Relaxed structures: monolayer GeSe on Cu(100)

The learned potential PET-MAD placed the sheet on the contact. DFT then relaxed the sheet and the contact's outer planes.

The sheet on a slab of the contact (Cu110Ge16Se16), relaxed in r2SCAN+rVV10:
142
Lattice="0 9.2557 0 -15.0732 -4.6279 0 0 0 26.2433" pbc="T T F"
Cu -13.703 -2.524 7.017
Cu -10.277 -1.893 7.017
Cu -6.851 -1.262 7.017
Cu -3.426 -0.631 7.017
Cu -12.333 -0.421 7.017
Cu 0 0 7.017
Cu -8.907 0.21 7.017
Cu -5.481 0.841 7.017
Cu -14.388 1.052 7.017
Cu -2.055 1.473 7.017
Cu -10.962 1.683 7.017
Cu -7.537 2.314 7.017
Cu -4.111 2.945 7.017
Cu -13.018 3.155 7.017
Cu -0.685 3.576 7.017
Cu -9.592 3.786 7.017
Cu -6.166 4.418 7.017
Cu -2.741 5.049 7.017
Cu -11.648 5.259 7.017
Cu -8.222 5.89 7.017
Cu -4.796 6.521 7.017
Cu -1.37 7.152 7.017
Cu -11.99 -2.209 8.749
Cu -8.564 -1.578 8.749
Cu -5.139 -0.947 8.749
Cu -14.046 -0.736 8.749
Cu -1.713 -0.316 8.749
Cu -10.62 -0.105 8.749
Cu -7.194 0.526 8.749
Cu -3.768 1.157 8.749
Cu -12.675 1.367 8.749
Cu -0.343 1.788 8.749
Cu -9.249 1.998 8.749
Cu -5.824 2.629 8.749
Cu -14.731 2.84 8.749
Cu -2.398 3.26 8.749
Cu -11.305 3.471 8.749
Cu -7.879 4.102 8.749
Cu -4.454 4.733 8.749
Cu -13.36 4.943 8.749
Cu -1.028 5.364 8.749
Cu -9.935 5.575 8.749
Cu -6.509 6.205 8.749
Cu -3.083 6.837 8.749
Cu -13.703 -2.524 10.542
Cu -10.277 -1.893 10.542
Cu -6.851 -1.262 10.542
Cu -3.426 -0.631 10.542
Cu -12.333 -0.421 10.542
Cu 0 0 10.542
Cu -8.907 0.21 10.542
Cu -5.481 0.841 10.542
Cu -14.388 1.052 10.542
Cu -2.055 1.473 10.542
Cu -10.962 1.683 10.542
Cu -7.537 2.314 10.542
Cu -4.111 2.945 10.542
Cu -13.018 3.155 10.542
Cu -0.685 3.576 10.542
Cu -9.592 3.786 10.542
Cu -6.166 4.418 10.542
Cu -2.741 5.049 10.542
Cu -11.648 5.259 10.542
Cu -8.222 5.89 10.542
Cu -4.796 6.521 10.542
Cu -1.37 7.152 10.542
Cu -11.99 -2.209 12.34
Cu -8.564 -1.578 12.34
Cu -5.139 -0.947 12.34
Cu -14.046 -0.736 12.34
Cu -1.713 -0.316 12.34
Cu -10.62 -0.105 12.34
Cu -7.194 0.526 12.34
Cu -3.768 1.157 12.34
Cu -12.675 1.367 12.34
Cu -0.343 1.788 12.34
Cu -9.249 1.998 12.34
Cu -5.824 2.629 12.34
Cu -14.731 2.84 12.34
Cu -2.398 3.26 12.34
Cu -11.305 3.471 12.34
Cu -7.879 4.102 12.34
Cu -4.454 4.733 12.34
Cu -13.36 4.943 12.34
Cu -1.028 5.364 12.34
Cu -9.935 5.575 12.34
Cu -6.509 6.205 12.34
Cu -3.083 6.837 12.34
Cu -12.339 -0.412 14.049
Cu -6.839 -1.24 14.136
Cu -3.425 -0.654 14.114
Cu -8.905 0.24 14.06
Cu -5.454 0.856 14.07
Cu -14.402 1.076 14.06
Cu -2.018 1.452 14.105
Cu -10.999 1.673 14.117
Cu -4.072 2.923 14.141
Cu -13.038 3.17 14.132
Cu -0.668 3.577 14.089
Cu -9.623 3.775 14.122
Cu -6.174 4.38 14.107
Cu -2.732 5.05 14.087
Cu -11.644 5.288 14.052
Cu -8.233 5.894 14.09
Cu -4.806 6.489 14.102
Cu -1.378 7.138 14.113
Cu -0.002 9.253 14.076
Cu -13.677 -2.528 14.173
Cu -10.268 -1.846 14.162
Cu -7.544 2.281 14.171
Ge -0.943 5.548 16.083
Se -14.03 -0.943 16.262
Ge -1.041 0.694 16.28
Ge -12.012 0.808 16.293
Ge -4.705 5.451 16.333
Ge -8.323 0.709 16.413
Ge -4.719 0.659 16.37
Se -2.856 3.691 16.374
Ge -12.207 5.335 16.393
Ge -8.422 5.378 16.45
Se -14.066 3.626 16.532
Se -10.236 -1.012 16.625
Se -10.272 3.643 16.636
Se -6.571 3.663 16.567
Se -2.836 8.206 16.632
Se -6.557 -1.072 16.693
Se -0.884 1.482 18.759
Se -12.212 -3.197 18.881
Ge -14.079 -1.457 18.884
Se -12.191 1.358 18.925
Se -4.642 1.449 18.914
Se -8.404 1.389 18.98
Ge -2.78 3.162 18.99
Se -8.421 5.968 19.034
Se -0.885 5.996 18.966
Ge -14.097 3.019 19.14
Ge -6.527 3.098 19.149
Se -4.643 5.972 19.053
Ge -10.286 -1.568 19.163
Ge -10.303 3.034 19.186
Ge -2.761 7.634 19.243
Ge -6.524 -1.62 19.262

The sheet on a slab of the contact (Cu132Ge16Se16), relaxed in r2SCAN+rVV10:
164
Lattice="0 9.2557 0 -15.0732 -4.6279 0 0 0 28.055" pbc="T T F"
Cu -11.99 -2.209 7.025
Cu -8.564 -1.578 7.025
Cu -5.139 -0.947 7.025
Cu -14.046 -0.736 7.025
Cu -1.713 -0.316 7.025
Cu -10.62 -0.105 7.025
Cu -7.194 0.526 7.025
Cu -3.768 1.157 7.025
Cu -12.675 1.367 7.025
Cu -0.343 1.788 7.025
Cu -9.249 1.998 7.025
Cu -5.824 2.629 7.025
Cu -14.731 2.84 7.025
Cu -2.398 3.26 7.025
Cu -11.305 3.471 7.025
Cu -7.879 4.102 7.025
Cu -4.454 4.733 7.025
Cu -13.36 4.943 7.025
Cu -1.028 5.364 7.025
Cu -9.935 5.575 7.025
Cu -6.509 6.205 7.025
Cu -3.083 6.837 7.025
Cu -13.703 -2.524 8.76
Cu -10.277 -1.893 8.76
Cu -6.851 -1.262 8.76
Cu -3.426 -0.631 8.76
Cu -12.333 -0.421 8.76
Cu 0 0 8.76
Cu -8.907 0.21 8.76
Cu -5.481 0.841 8.76
Cu -14.388 1.052 8.76
Cu -2.055 1.473 8.76
Cu -10.962 1.683 8.76
Cu -7.537 2.314 8.76
Cu -4.111 2.945 8.76
Cu -13.018 3.155 8.76
Cu -0.685 3.576 8.76
Cu -9.592 3.786 8.76
Cu -6.166 4.418 8.76
Cu -2.741 5.049 8.76
Cu -11.648 5.259 8.76
Cu -8.222 5.89 8.76
Cu -4.796 6.521 8.76
Cu -1.37 7.152 8.76
Cu -11.99 -2.209 10.551
Cu -8.564 -1.578 10.551
Cu -5.139 -0.947 10.551
Cu -14.046 -0.736 10.551
Cu -1.713 -0.316 10.551
Cu -10.62 -0.105 10.551
Cu -7.194 0.526 10.551
Cu -3.768 1.157 10.551
Cu -12.675 1.367 10.551
Cu -0.343 1.788 10.551
Cu -9.249 1.998 10.551
Cu -5.824 2.629 10.551
Cu -14.731 2.84 10.551
Cu -2.398 3.26 10.551
Cu -11.305 3.471 10.551
Cu -7.879 4.102 10.551
Cu -4.454 4.733 10.551
Cu -13.36 4.943 10.551
Cu -1.028 5.364 10.551
Cu -9.935 5.575 10.551
Cu -6.509 6.205 10.551
Cu -3.083 6.837 10.551
Cu -13.703 -2.524 12.34
Cu -10.277 -1.893 12.34
Cu -6.851 -1.262 12.34
Cu -3.426 -0.631 12.34
Cu -12.333 -0.421 12.34
Cu 0 0 12.34
Cu -8.907 0.21 12.34
Cu -5.481 0.841 12.34
Cu -14.388 1.052 12.34
Cu -2.055 1.473 12.34
Cu -10.962 1.683 12.34
Cu -7.537 2.314 12.34
Cu -4.111 2.945 12.34
Cu -13.018 3.155 12.34
Cu -0.685 3.576 12.34
Cu -9.592 3.786 12.34
Cu -6.166 4.418 12.34
Cu -2.741 5.049 12.34
Cu -11.648 5.259 12.34
Cu -8.222 5.89 12.34
Cu -4.796 6.521 12.34
Cu -1.37 7.152 12.34
Cu -11.99 -2.209 14.132
Cu -8.564 -1.578 14.132
Cu -5.139 -0.947 14.132
Cu -14.046 -0.736 14.132
Cu -1.713 -0.316 14.132
Cu -10.62 -0.105 14.132
Cu -7.194 0.526 14.132
Cu -3.768 1.157 14.132
Cu -12.675 1.367 14.132
Cu -0.343 1.788 14.132
Cu -9.249 1.998 14.132
Cu -5.824 2.629 14.132
Cu -14.731 2.84 14.132
Cu -2.398 3.26 14.132
Cu -11.305 3.471 14.132
Cu -7.879 4.102 14.132
Cu -4.454 4.733 14.132
Cu -13.36 4.943 14.132
Cu -1.028 5.364 14.132
Cu -9.935 5.575 14.132
Cu -6.509 6.205 14.132
Cu -3.083 6.837 14.132
Cu -2.055 1.495 15.844
Cu -2.745 5.06 15.838
Cu -13.717 -2.522 15.881
Cu -10.284 -1.921 15.889
Cu -6.862 -1.279 15.902
Cu -3.453 -0.623 15.931
Cu -12.322 -0.405 15.935
Cu -8.903 0.187 15.916
Cu -5.485 0.839 15.872
Cu -14.384 1.086 15.852
Cu -10.936 1.692 15.862
Cu -7.498 2.295 15.902
Cu -9.555 3.761 15.935
Cu -6.148 4.419 15.889
Cu -11.651 5.234 15.9
Cu -8.213 5.892 15.885
Cu -4.814 6.542 15.854
Cu -1.409 7.143 15.916
Cu -0.031 9.244 15.916
Cu -4.08 2.939 15.976
Cu -13.02 3.13 15.975
Cu -0.674 3.621 15.957
Ge -6.439 6.394 17.872
Ge -10.201 -2.982 18.107
Ge -6.552 1.493 18.07
Se -8.345 4.519 18.149
Se -4.452 4.516 18.05
Ge -2.417 6.24 18.085
Ge -13.922 -3.052 18.236
Ge -13.827 1.501 18.201
Ge -10.22 1.459 18.159
Ge -2.652 1.538 18.18
Se -4.502 -0.178 18.337
Se -12.076 4.475 18.343
Se -8.336 -0.251 18.441
Se -0.712 -0.149 18.427
Se -0.659 4.411 18.437
Se -12.054 -0.265 18.505
Se -6.386 2.314 20.537
Se -13.907 2.22 20.741
Se -10.137 2.287 20.69
Se -2.644 2.266 20.677
Ge -4.511 4.003 20.667
Se -2.627 6.81 20.699
Se -13.918 -2.474 20.832
Ge -8.278 3.996 20.765
Se -6.39 6.835 20.838
Se -10.142 -2.468 20.872
Ge -12.028 3.93 20.919
Ge -4.531 -0.783 20.956
Ge -0.709 3.875 20.972
Ge -0.741 8.487 20.965
Ge -12.019 -0.814 21.078
Ge -8.269 -0.797 21.072
